Relaxed structures from a DFT study of the aqueous cleavage of the Si-N bond of Si(OH)2-NH in the ring Si(OH)2NH(SiH2NH)3 (a cluster model of silicon nitride) by H3PO4; 3 further explicit waters

They can include metastable forms and fragments. Learned potentials proposed many of the starting structures.

The reactants' complex (21 H, 4 N, 9 O, 1 P and 4 Si atoms, singlet), relaxed in B3LYP-D4 in a continuum of water:
39
pbc="F F F"
O -2.067 0.088 0.033
Si -1.731 -1.492 -0.045
O -2.368 -2.296 -1.299
N 0.09 -1.604 -0.31
Si 1.272 -1.321 1.078
N 1.032 0.206 1.775
Si -0.031 0.696 3.061
N -0.916 -0.667 3.636
Si -2.353 -1.371 2.98
N -2.12 -2.179 1.45
O -1.362 1.431 -2.146
P 0.132 1.637 -2.08
O 0.404 2.605 -0.856
O 0.646 2.411 -3.39
O 0.974 0.391 -2.003
O -2.195 -0.811 -3.508
O 2.731 2.294 0.303
O 3.641 0.592 -1.597
H -1.873 0.666 -0.759
H -2.316 -1.841 -2.19
H 0.301 -2.525 -0.725
H 2.587 -1.411 0.42
H 1.018 -2.437 2.002
H 1.596 0.957 1.356
H -0.994 1.709 2.571
H 0.772 1.276 4.165
H -0.388 -1.285 4.256
H -2.844 -2.397 3.924
H -3.328 -0.28 2.778
H -2.061 -3.198 1.507
H 0.372 -0.905 -1.054
H 1.319 2.54 -0.434
H 0.187 3.25 -3.568
H -1.49 -1.084 -4.116
H -1.882 0.045 -3.122
H 3.233 1.745 -0.355
H 3.268 3.082 0.474
H 2.687 0.478 -1.84
H 4.055 1.003 -2.371

The products' complex (21 H, 4 N, 9 O, 1 P and 4 Si atoms, singlet), relaxed in B3LYP-D4 in a continuum of water:
39
pbc="F F F"
O -2.828 0.647 0.817
Si -1.396 1.017 0.127
O -1.247 0.269 -1.322
N -1.223 2.701 -0.036
Si 0.22 3.648 0.107
N 1.491 3.137 -0.944
Si 2.997 2.384 -0.571
N 2.97 0.655 -0.382
Si 2.917 -0.549 -1.572
N 1.207 -1.216 -1.67
O 1.923 -0.21 2.286
P 0.573 -0.658 1.836
O -0.325 -0.926 3.126
O 0.519 -1.854 0.908
O -0.141 0.57 1.104
O -1.688 -3.265 0.479
O -2.518 -2.018 -1.791
O -2.786 -1.628 2.302
H -2.912 -0.186 1.346
H 1.093 -1.956 -2.375
H -2.024 3.196 -0.43
H 0.795 3.57 1.47
H -0.205 5.036 -0.195
H 1.267 3.171 -1.942
H 3.48 2.925 0.717
H 3.92 2.678 -1.691
H 2.79 0.342 0.586
H 3.702 -1.758 -1.261
H 3.207 0.011 -2.904
H 0.475 -0.501 -1.848
H 0.936 -1.615 -0.731
H -1.258 -1.22 2.924
H -0.814 -2.811 0.645
H -1.53 -4.216 0.57
H -2.285 -2.56 -0.996
H -1.764 -0.569 -1.492
H -3.483 -1.93 -1.766
H -2.554 -2.375 1.691
H -3.502 -1.939 2.877

An intermediate (21 H, 4 N, 9 O, 1 P and 4 Si atoms, singlet), relaxed in B3LYP-D4 in a continuum of water:
39
pbc="F F F"
O 1.386 1.641 -0.076
Si -0.009 0.929 -0.656
O -0.308 1.017 -2.285
N -1.275 0.282 0.365
Si -0.923 -0.571 1.842
N 0.522 -0.014 2.603
Si 0.927 1.598 3.07
N -0.223 2.718 2.413
Si -0.258 3.685 1.002
N -0.752 2.778 -0.488
O 2.006 -2.751 -0.083
P 2.09 -1.381 -0.857
O 3.245 -0.581 -0.372
O 0.715 -0.707 -0.697
O 2.233 -1.721 -2.399
O -0.206 -4.034 -0.581
O -1.911 -2.014 -1.339
O -0.19 -1.569 -3.433
H -0.549 -4.471 0.213
H -0.197 0.182 -2.784
H -2.101 0.872 0.469
H -0.744 -2.025 1.638
H -2.127 -0.354 2.686
H 1.226 -0.731 2.784
H 0.857 1.751 4.548
H 2.299 1.945 2.638
H -1.037 2.865 3.015
H 1.035 4.306 0.673
H -1.305 4.711 1.202
H -1.773 2.764 -0.6
H -2.866 -2.158 -1.417
H -0.414 3.295 -1.31
H -0.469 -1.869 -4.311
H -0.876 -3.342 -0.806
H 1.155 -3.279 -0.259
H -0.889 -1.851 -2.794
H -1.799 -1.217 -0.761
H 1.347 -1.749 -2.874
H 2.156 1.05 0.021

A reactant or product on its own (15 H, 4 N, 6 O, 1 P and 4 Si atoms, singlet), relaxed in B3LYP-D4 in a continuum of water:
30
pbc="F F F"
N -1.401 2.598 1.359
Si -1.507 2.787 -0.475
N -1.029 1.332 -1.197
Si -1.975 -0.069 -1.593
N -1.859 -1.334 -0.428
Si -1.149 -2.9 -0.553
N 0.397 -2.995 0.231
Si 1.679 -1.908 0.056
O 3.055 -2.725 0.405
O 1.629 -1.275 -1.454
O 1.586 -0.606 1.091
P 1.946 0.946 0.917
O 1.12 1.721 1.897
O 3.5 1.028 1.323
O 1.877 1.294 -0.541
H -0.43 2.26 1.63
H 3.667 0.907 2.273
H -0.581 3.902 -0.736
H -2.92 3.107 -0.734
H -0.006 1.2 -1.183
H -3.364 0.443 -1.688
H -1.528 -0.644 -2.879
H -2.153 -1.072 0.517
H -1.041 -3.177 -2.004
H -1.987 -3.93 0.105
H 0.513 -3.743 0.916
H 3.859 -2.222 0.605
H 1.748 -0.296 -1.452
H -1.578 3.472 1.873
H -2.068 1.904 1.722
